Relaxed structures from a DFT study of interstitial O at the coincidence interface of tetragonal MoSi2(110) with bcc Ta(110)

They can include metastable forms and reference structures, such as a clean host or a free molecule. Learned potentials proposed many of the starting structures, and made any amorphous part.

A periodic cell (Mo36OSi72Ta56), relaxed in r2SCAN with the first 32 atoms held:
165
Lattice="-4.5389 7.8367 0 -9.0132 -7.8367 0 0 0 23.0665" pbc="T T T"
Ta -7.262 -4.161 19.727
Ta -6.916 -1.426 19.727
Ta -9.531 -0.243 19.727
Ta -9.186 2.493 19.727
Ta -10.165 -5.786 19.816
Ta -9.807 -2.971 19.803
Ta -4.37 -2.616 19.803
Ta -12.435 -1.868 19.816
Ta -1.448 -0.834 19.837
Ta -4.012 0.199 19.816
Ta -12.077 0.948 19.803
Ta -6.64 1.302 19.803
Ta -3.717 3.084 19.837
Ta -6.282 4.118 19.816
Si -9.293 -4.247 22.044
Si -4.885 -1.34 22.044
Si -11.562 -0.328 22.044
Si -7.155 2.578 22.044
Si -7.066 -5.446 22.104
Si -4.842 -4.059 22.104
Mo -7.089 -2.794 22.148
Si -9.336 -1.528 22.104
Si -7.111 -0.141 22.104
Si -2.608 -0.109 22.122
Mo -9.358 1.125 22.148
Si -2.557 2.359 22.122
Si -4.878 3.809 22.122
Si -4.826 6.277 22.122
Mo -9.31 -6.772 22.207
Mo -11.579 -2.854 22.207
Mo -4.868 1.185 22.207
Mo -7.137 5.104 22.207
Si -8.198 -6.074 1.313
Mo -10.453 -4.766 1.321
Mo -5.949 -4.749 1.289
Si -8.202 -3.461 1.292
Si -10.467 -2.156 1.314
Si -5.966 -2.118 1.29
Mo -12.722 -0.847 1.321
Mo -8.218 -0.83 1.289
Mo -3.713 -0.813 1.32
Si -10.47 0.458 1.292
Si -5.969 0.496 1.315
Si -1.445 0.478 1.327
Si -8.235 1.8 1.29
Si -3.708 1.781 1.325
Mo -5.983 3.106 1.321
Si -8.238 4.414 1.315
Si -3.715 4.396 1.327
Si -5.977 5.698 1.326
Mo -9.321 -6.704 3.577
Si -7.056 -5.39 3.568
Si -9.34 -4.098 3.57
Si -4.83 -4.099 3.566
Mo -11.591 -2.786 3.578
Mo -7.079 -2.785 3.566
Si -9.327 -1.472 3.566
Si -4.816 -1.473 3.567
Si -11.609 -0.179 3.568
Si -7.099 -0.18 3.565
Si -2.58 -0.179 3.569
Mo -9.347 1.132 3.567
Mo -4.834 1.134 3.577
Si -7.086 2.445 3.57
Si -2.562 2.446 3.574
Si -4.85 3.738 3.572
Mo -7.104 5.051 3.577
Si -4.831 6.364 3.571
Si -8.201 -6.053 5.834
Mo -10.452 -4.741 5.831
Mo -5.939 -4.74 5.833
Si -8.188 -3.429 5.832
Si -10.471 -2.136 5.834
Si -5.96 -2.135 5.826
Mo -12.721 -0.823 5.827
Mo -8.208 -0.823 5.831
Mo -3.692 -0.82 5.821
Si -10.455 0.492 5.833
Si -5.944 0.491 5.832
Si -1.421 0.492 5.83
Si -8.229 1.783 5.833
Si -3.707 1.785 5.834
Mo -5.963 3.096 5.828
Si -8.215 4.406 5.834
Si -3.691 4.407 5.834
Si -5.979 5.7 5.828
Mo -9.307 -6.706 8.092
Si -7.051 -5.41 8.106
Si -9.316 -4.105 8.099
Si -4.811 -4.074 8.108
Mo -11.571 -2.796 8.092
Mo -7.062 -2.787 8.1
Si -9.323 -1.486 8.1
Si -4.811 -1.454 8.07
Si -11.589 -0.185 8.085
Si -2.552 -0.165 8.065
Si -7.082 -0.147 8.095
Mo -9.342 1.144 8.107
Mo -4.829 1.158 8.084
Si -7.091 2.462 8.094
Si -2.562 2.454 8.105
Si -4.828 3.749 8.083
Mo -7.1 5.071 8.078
Si -4.838 6.367 8.074
Mo -3.689 -0.752 10.236
Mo -10.398 -4.768 10.312
Mo -5.921 -4.741 10.33
Si -5.916 -2.069 10.3
Mo -12.704 -0.873 10.258
Mo -8.218 -0.835 10.261
Mo -5.988 3.154 10.269
Si -8.131 -6.196 10.423
Si -8.121 -3.479 10.354
Si -10.438 -2.215 10.402
Si -10.451 0.439 10.368
Si -1.409 0.436 10.355
Si -6.003 0.627 10.401
Si -8.231 1.789 10.407
Si -3.722 1.871 10.386
Si -3.683 4.347 10.36
Si -8.264 4.552 10.423
Si -5.993 5.794 10.352
Ta -5.28 -0.557 12.604
Ta -4.876 5.032 12.646
Ta -8.689 -5.026 12.703
Ta -5.891 -3.33 12.726
Ta -8.763 -2.363 12.663
Ta -2.853 -1.808 12.67
Ta -11.066 -0.996 12.687
Ta -0.055 0.045 12.675
Ta -2.592 1.093 12.659
Ta -10.647 1.712 12.741
Ta -5.166 2.2 12.675
Ta -7.823 3.241 12.665
Ta -2.362 3.951 12.699
Ta -8.024 0.459 12.761
O -7.014 -1.479 13.104
Ta -7.305 -4.231 15.112
Ta -9.904 -3.094 15.117
Ta -4.343 -2.542 15.104
Ta -6.954 -1.418 15.122
Ta -1.462 -0.854 15.107
Ta -9.581 -0.291 15.097
Ta -4.016 0.26 15.083
Ta -12.126 0.849 15.101
Ta -6.618 1.382 15.1
Ta -1.174 1.946 15.079
Ta -9.21 2.515 15.068
Ta -3.747 3.066 15.11
Ta -6.321 4.173 15.064
Ta -3.456 5.879 15.084
Ta -8.722 -5.034 17.404
Ta -5.801 -3.354 17.403
Ta -8.43 -2.253 17.428
Ta -2.891 -1.699 17.438
Ta -10.996 -1.106 17.403
Ta -5.461 -0.569 17.424
Ta -0.023 0.006 17.44
Ta -8.06 0.544 17.403
Ta -2.592 1.113 17.412
Ta -10.67 1.677 17.4
Ta -5.166 2.225 17.437
Ta -7.761 3.335 17.384
Ta -2.308 3.924 17.44
Ta -4.871 5.034 17.415

A slab (Mo36OSi72Ta56), relaxed in r2SCAN with the first 32 atoms held:
165
Lattice="-4.5389 7.8367 0 -9.0132 -7.8367 0 0 0 33.63" pbc="T T F"
Ta -7.262 -4.16 13.429
Ta -6.917 -1.425 13.429
Ta -9.532 -0.241 13.429
Ta -9.186 2.494 13.429
Ta -10.166 -5.785 13.518
Ta -9.808 -2.969 13.505
Ta -4.371 -2.615 13.505
Ta -12.436 -1.866 13.518
Ta -1.448 -0.833 13.539
Ta -4.013 0.201 13.518
Ta -12.078 0.949 13.505
Ta -6.64 1.304 13.505
Ta -3.718 3.086 13.539
Ta -6.283 4.119 13.518
Si -9.293 -4.246 15.746
Si -4.886 -1.339 15.746
Si -11.563 -0.327 15.746
Si -7.155 2.58 15.746
Si -7.067 -5.445 15.807
Si -4.843 -4.058 15.807
Mo -7.089 -2.792 15.85
Si -9.337 -1.526 15.807
Si -7.112 -0.139 15.807
Si -2.609 -0.108 15.824
Mo -9.359 1.126 15.85
Si -2.557 2.36 15.824
Si -4.878 3.811 15.824
Si -4.827 6.279 15.824
Mo -9.31 -6.771 15.909
Mo -11.58 -2.852 15.909
Mo -4.868 1.186 15.909
Mo -7.138 5.105 15.909
O -3.391 2.518 5.365
Ta -2.493 0.966 6.429
Ta -5.106 2.236 6.436
Ta -2.289 3.862 6.433
Ta -8.694 -5.049 6.528
Ta -5.812 -3.345 6.498
Ta -8.402 -2.224 6.5
Ta -2.902 -1.765 6.463
Ta -10.943 -1.101 6.481
Ta -5.457 -0.563 6.522
Ta -13.465 -0.035 6.468
Ta -8.065 0.567 6.495
Ta -10.639 1.691 6.492
Ta -7.781 3.351 6.484
Ta -4.87 5.079 6.526
Ta -1.44 -0.845 8.745
Ta -7.255 -4.184 8.77
Ta -9.838 -3.078 8.765
Ta -4.348 -2.519 8.766
Ta -12.407 -1.962 8.767
Ta -6.934 -1.388 8.768
Ta -9.513 -0.269 8.769
Ta -4.018 0.279 8.755
Ta -12.093 0.844 8.769
Ta -6.609 1.4 8.764
Ta -1.134 1.949 8.755
Ta -9.205 2.523 8.77
Ta -3.714 3.073 8.785
Ta -6.302 4.193 8.764
Ta -8.713 -5.016 11.094
Ta -5.78 -3.351 11.097
Ta -8.395 -2.235 11.1
Ta -2.879 -1.686 11.131
Ta -10.976 -1.1 11.088
Ta -5.468 -0.569 11.092
Ta -0.019 0.025 11.132
Ta -8.051 0.568 11.097
Ta -2.584 1.125 11.103
Ta -10.668 1.68 11.097
Ta -5.152 2.23 11.134
Ta -7.738 3.347 11.088
Ta -2.289 3.941 11.134
Ta -4.855 5.049 11.121
Si -8.205 -6.077 18.088
Mo -10.46 -4.768 18.095
Mo -5.955 -4.751 18.062
Si -8.208 -3.463 18.063
Si -10.475 -2.158 18.087
Si -5.971 -2.121 18.064
Mo -12.73 -0.85 18.095
Mo -8.224 -0.833 18.063
Mo -3.719 -0.815 18.095
Si -10.478 0.455 18.064
Si -5.974 0.493 18.088
Si -1.452 0.475 18.099
Si -8.24 1.797 18.064
Si -3.714 1.778 18.1
Mo -5.988 3.103 18.095
Si -8.243 4.411 18.087
Si -3.721 4.394 18.1
Si -5.983 5.696 18.1
Si -7.071 -5.397 20.343
Si -9.351 -4.103 20.348
Si -4.839 -4.105 20.342
Mo -7.09 -2.792 20.34
Si -9.34 -1.479 20.342
Si -4.828 -1.48 20.348
Si -11.621 -0.185 20.348
Si -7.108 -0.186 20.343
Mo -9.359 1.127 20.34
Si -7.097 2.438 20.348
Mo -9.334 -6.711 20.353
Mo -11.604 -2.792 20.353
Si -2.591 -0.186 20.352
Mo -4.845 1.127 20.354
Si -2.575 2.439 20.352
Si -4.86 3.732 20.352
Mo -7.114 5.045 20.353
Si -4.845 6.357 20.352
Si -8.217 -6.061 22.613
Mo -10.471 -4.75 22.608
Mo -5.955 -4.751 22.605
Si -8.208 -3.439 22.609
Si -10.486 -2.143 22.613
Si -5.971 -2.144 22.609
Mo -12.741 -0.832 22.608
Mo -8.224 -0.832 22.605
Mo -3.708 -0.833 22.608
Si -10.478 0.479 22.609
Si -5.963 0.478 22.613
Si -1.444 0.479 22.615
Si -8.241 1.774 22.609
Si -3.723 1.775 22.615
Mo -5.978 3.086 22.608
Si -8.233 4.397 22.613
Si -3.713 4.397 22.615
Si -5.992 5.693 22.615
Mo -9.337 -6.709 24.855
Si -7.067 -5.394 24.893
Si -9.36 -4.107 24.895
Si -4.844 -4.107 24.893
Mo -11.607 -2.791 24.855
Mo -7.09 -2.791 24.852
Si -9.336 -1.476 24.893
Si -4.82 -1.476 24.895
Si -11.63 -0.188 24.895
Si -7.113 -0.189 24.893
Si -2.596 -0.189 24.896
Mo -9.359 1.127 24.852
Mo -4.842 1.127 24.855
Si -7.089 2.442 24.895
Si -2.571 2.443 24.896
Si -4.866 3.729 24.896
Mo -7.112 5.045 24.855
Si -4.84 6.361 24.896
Mo -10.472 -4.75 27.047
Mo -5.955 -4.751 27.045
Mo -12.742 -0.832 27.047
Mo -8.225 -0.832 27.045
Mo -3.708 -0.833 27.047
Mo -5.977 3.086 27.047
Si -8.235 -6.078 27.13
Si -8.192 -3.422 27.128
Si -10.504 -2.16 27.13
Si -5.988 -2.16 27.128
Si -10.462 0.496 27.128
Si -5.945 0.495 27.13
Si -1.427 0.496 27.13
Si -8.257 1.758 27.128
Si -3.74 1.758 27.13
Si -8.215 4.414 27.13
Si -3.696 4.414 27.131
Si -6.009 5.676 27.131

A slab (Mo36OSi72Ta56), relaxed in r2SCAN with the first 32 atoms held:
165
Lattice="-4.5389 7.8367 0 -9.0132 -7.8367 0 0 0 33.63" pbc="T T F"
Ta -7.262 -4.16 13.429
Ta -6.917 -1.425 13.429
Ta -9.532 -0.241 13.429
Ta -9.186 2.494 13.429
Ta -10.166 -5.785 13.518
Ta -9.808 -2.969 13.505
Ta -4.371 -2.615 13.505
Ta -12.436 -1.866 13.518
Ta -1.448 -0.833 13.539
Ta -4.013 0.201 13.518
Ta -12.078 0.949 13.505
Ta -6.64 1.304 13.505
Ta -3.718 3.086 13.539
Ta -6.283 4.119 13.518
Si -9.293 -4.246 15.746
Si -4.886 -1.339 15.746
Si -11.563 -0.327 15.746
Si -7.155 2.58 15.746
Si -7.067 -5.445 15.807
Si -4.843 -4.058 15.807
Mo -7.089 -2.792 15.85
Si -9.337 -1.526 15.807
Si -7.112 -0.139 15.807
Si -2.609 -0.108 15.824
Mo -9.359 1.126 15.85
Si -2.557 2.36 15.824
Si -4.878 3.811 15.824
Si -4.827 6.279 15.824
Mo -9.31 -6.771 15.909
Mo -11.58 -2.852 15.909
Mo -4.868 1.186 15.909
Mo -7.138 5.105 15.909
Ta -8.697 -5.039 6.499
Ta -5.798 -3.35 6.491
Ta -8.382 -2.234 6.491
Ta -2.897 -1.663 6.495
Ta -10.966 -1.121 6.499
Ta -5.483 -0.545 6.499
Ta -8.067 0.569 6.491
Ta -2.583 1.127 6.505
Ta -10.651 1.684 6.491
Ta -5.166 2.255 6.495
Ta -7.752 3.373 6.499
Ta -2.27 3.916 6.495
Ta -4.853 5.045 6.505
Ta -4.539 7.835 6.495
Ta -10.147 -5.874 8.775
Ta -7.247 -4.191 8.76
Ta -9.834 -3.075 8.764
Ta -4.346 -2.509 8.764
Ta -12.416 -1.955 8.775
Ta -6.932 -1.393 8.76
Ta -1.449 -0.833 8.776
Ta -9.517 -0.273 8.76
Ta -4.033 0.29 8.775
Ta -12.103 0.844 8.764
Ta -6.615 1.409 8.764
Ta -9.202 2.525 8.76
Ta -3.718 3.086 8.776
Ta -6.303 4.208 8.775
Ta -8.708 -5.014 11.094
Ta -5.781 -3.348 11.097
Ta -8.399 -2.236 11.097
Ta -2.878 -1.687 11.132
Ta -10.978 -1.096 11.094
Ta -5.471 -0.569 11.094
Ta -0.019 0.021 11.132
Ta -8.051 0.57 11.097
Ta -2.583 1.127 11.113
Ta -10.668 1.683 11.097
Ta -5.147 2.232 11.132
Ta -7.741 3.349 11.094
Ta -2.288 3.94 11.132
Ta -4.853 5.045 11.113
Si -8.206 -6.077 18.087
Mo -10.461 -4.768 18.096
Mo -5.955 -4.75 18.062
Si -8.209 -3.463 18.062
Si -10.476 -2.158 18.087
Si -5.971 -2.121 18.062
Mo -12.73 -0.85 18.096
Mo -8.224 -0.833 18.062
Mo -3.719 -0.815 18.096
Si -10.478 0.455 18.063
Si -5.974 0.493 18.087
Si -1.452 0.475 18.1
Si -8.24 1.798 18.063
Si -3.715 1.778 18.1
Mo -5.989 3.103 18.096
Si -8.243 4.412 18.087
Si -3.722 4.394 18.1
Si -5.984 5.696 18.1
Si -7.071 -5.398 20.341
Si -9.353 -4.103 20.346
Si -4.839 -4.105 20.341
Mo -7.09 -2.792 20.34
Si -9.341 -1.478 20.341
Si -4.828 -1.479 20.345
Si -11.621 -0.185 20.349
Si -7.109 -0.186 20.341
Mo -9.359 1.126 20.336
Si -7.098 2.438 20.349
Mo -9.335 -6.711 20.355
Mo -11.605 -2.792 20.356
Si -2.59 -0.185 20.352
Mo -4.846 1.128 20.355
Si -2.577 2.439 20.352
Si -4.86 3.733 20.352
Mo -7.114 5.045 20.356
Si -4.846 6.357 20.352
Si -8.216 -6.06 22.613
Mo -10.474 -4.75 22.608
Mo -5.95 -4.761 22.599
Si -8.208 -3.44 22.6
Si -10.486 -2.143 22.614
Si -5.971 -2.145 22.6
Mo -12.74 -0.832 22.613
Mo -8.231 -0.823 22.602
Mo -3.707 -0.831 22.608
Si -10.474 0.481 22.605
Si -5.964 0.478 22.614
Si -1.444 0.48 22.618
Si -8.245 1.772 22.606
Si -3.724 1.776 22.618
Mo -5.979 3.086 22.613
Si -8.234 4.397 22.614
Si -3.715 4.398 22.622
Si -5.992 5.694 22.622
Mo -7.088 -2.796 24.812
Mo -9.335 -6.708 24.86
Si -7.071 -5.385 24.893
Si -9.362 -4.108 24.876
Si -4.851 -4.1 24.894
Mo -11.607 -2.789 24.865
Si -9.328 -1.49 24.893
Si -4.819 -1.476 24.876
Si -11.635 -0.194 24.871
Si -7.105 -0.203 24.893
Si -2.593 -0.186 24.899
Mo -9.356 1.122 24.896
Mo -4.846 1.127 24.862
Si -7.082 2.445 24.871
Si -2.577 2.442 24.9
Si -4.869 3.731 24.915
Mo -7.114 5.044 24.863
Si -4.839 6.364 24.914
Mo -10.473 -4.745 27.033
Mo -5.999 -4.682 27.042
Mo -8.204 -0.867 27.045
Mo -3.712 -0.836 27.033
Si -8.24 -6.051 27.145
Si -8.216 -3.427 27.061
Si -10.495 -2.156 27.149
Si -5.977 -2.136 27.062
Mo -12.72 -0.816 27.062
Si -10.515 0.467 27.109
Si -5.946 0.486 27.147
Si -1.415 0.504 27.144
Si -8.212 1.799 27.108
Mo -6.006 3.082 27.064
Si -8.238 4.423 27.145
Si -6.025 5.678 27.147
Si -3.761 1.755 27.151
Si -3.685 4.427 27.153
O -9.23 0.903 28.271
